Relaxed structures: Fm-3m CsF(100) on Fm-3m SnF3(100)

2 cells of CsF(100) on 1 of SnF3(100), with [010] along [011]; the film is strained by +3.2% and +3.2% in the plane and −1.1% along its normal. The learned potential PET-MAD placed the film on the substrate, for up to three pairs of terminations. DFT then relaxed up to 6 Å on each side of the interface, with the rest of the substrate held and the rest of the film rigid, and the same atoms of each slab alone.

The interface (14 Cs, 44 F and 10 Sn atoms), relaxed in r2SCAN+rVV10:
68
Lattice="6.1395 0 0 0 6.1395 0 0 0 51.84" pbc="T T F"
F 6.086 0.199 6.735
Sn 3.082 2.627 8.417
F 1.417 4.397 8.355
F 4.707 4.386 8.391
Sn 6.131 5.793 8.564
F 1.4 1.028 9.026
F 4.718 1.019 9.064
F 0.011 5.295 10.486
F 3.069 3.047 10.56
Sn 0 0 12.59
F 1.667 1.667 12.59
F 4.472 1.667 12.59
Sn 3.07 3.07 12.59
F 1.667 4.472 12.59
F 4.472 4.472 12.59
F 3.07 3.07 14.573
F 0 0 14.948
Sn 0 0 16.931
F 1.402 1.402 16.931
F 4.737 1.402 16.931
Sn 3.07 3.07 16.931
F 1.402 4.737 16.931
F 4.737 4.737 16.931
F 0 0 18.914
F 3.07 3.07 19.289
Sn 0 0 21.272
F 1.667 1.667 21.272
F 4.472 1.667 21.272
Sn 3.07 3.07 21.272
F 1.667 4.472 21.272
F 4.472 4.472 21.272
F 3.073 3.061 23.269
F 2.784 6.119 23.416
F 5.384 6.11 23.478
Sn 1.159 3.032 24.722
Sn 3.971 6.105 24.934
F 5.224 1.429 25.5
F 2.551 1.466 25.471
F 2.543 4.611 25.466
F 5.221 4.636 25.491
F 0.965 3.033 26.952
F 3.848 6.1 27.104
Cs 0.829 6.095 27.325
Cs 4.006 3.031 27.452
Cs 0.853 2.946 30.229
Cs 3.892 6.02 30.236
F 0.816 6.004 30.312
F 3.912 2.931 30.379
F 0.826 2.926 33.202
Cs 3.896 2.926 33.202
Cs 0.826 5.996 33.202
F 3.896 5.996 33.202
Cs 0.826 2.926 36.143
F 3.896 2.926 36.143
F 0.826 5.996 36.143
Cs 3.896 5.996 36.143
F 0.826 2.926 39.085
Cs 3.896 2.926 39.085
Cs 0.826 5.996 39.085
F 3.896 5.996 39.085
Cs 0.836 2.935 42.034
Cs 3.906 6.004 42.034
F 3.886 2.927 42.085
F 0.816 5.996 42.085
F 0.821 2.923 44.905
F 3.891 5.993 44.905
Cs 3.895 2.926 44.995
Cs 0.825 5.996 44.995

The strained slab of Fm-3m CsF(100) alone (14 Cs and 14 F atoms), relaxed in r2SCAN+rVV10:
28
Lattice="6.1395 0 0 0 6.1395 0 0 0 32" pbc="T T F"
Cs 3.83 2.802 7.136
Cs 0.76 5.889 7.14
F 0.757 2.816 7.226
F 3.829 5.877 7.224
F 3.83 2.804 10.04
Cs 0.773 2.808 10.106
F 0.755 5.877 10.053
Cs 3.836 5.866 10.104
F 0.768 2.809 13.071
Cs 3.837 2.809 13.071
Cs 0.768 5.879 13.071
F 3.837 5.879 13.071
Cs 0.768 2.809 16.012
F 3.837 2.809 16.012
F 0.768 5.879 16.012
Cs 3.837 5.879 16.012
F 0.768 2.809 18.953
Cs 3.837 2.809 18.953
Cs 0.768 5.879 18.953
F 3.837 5.879 18.953
Cs 0.777 2.818 21.903
Cs 3.847 5.888 21.903
F 3.827 2.81 21.954
F 0.757 5.88 21.954
F 0.762 2.806 24.774
F 3.832 5.876 24.774
Cs 3.836 2.809 24.864
Cs 0.767 5.879 24.864
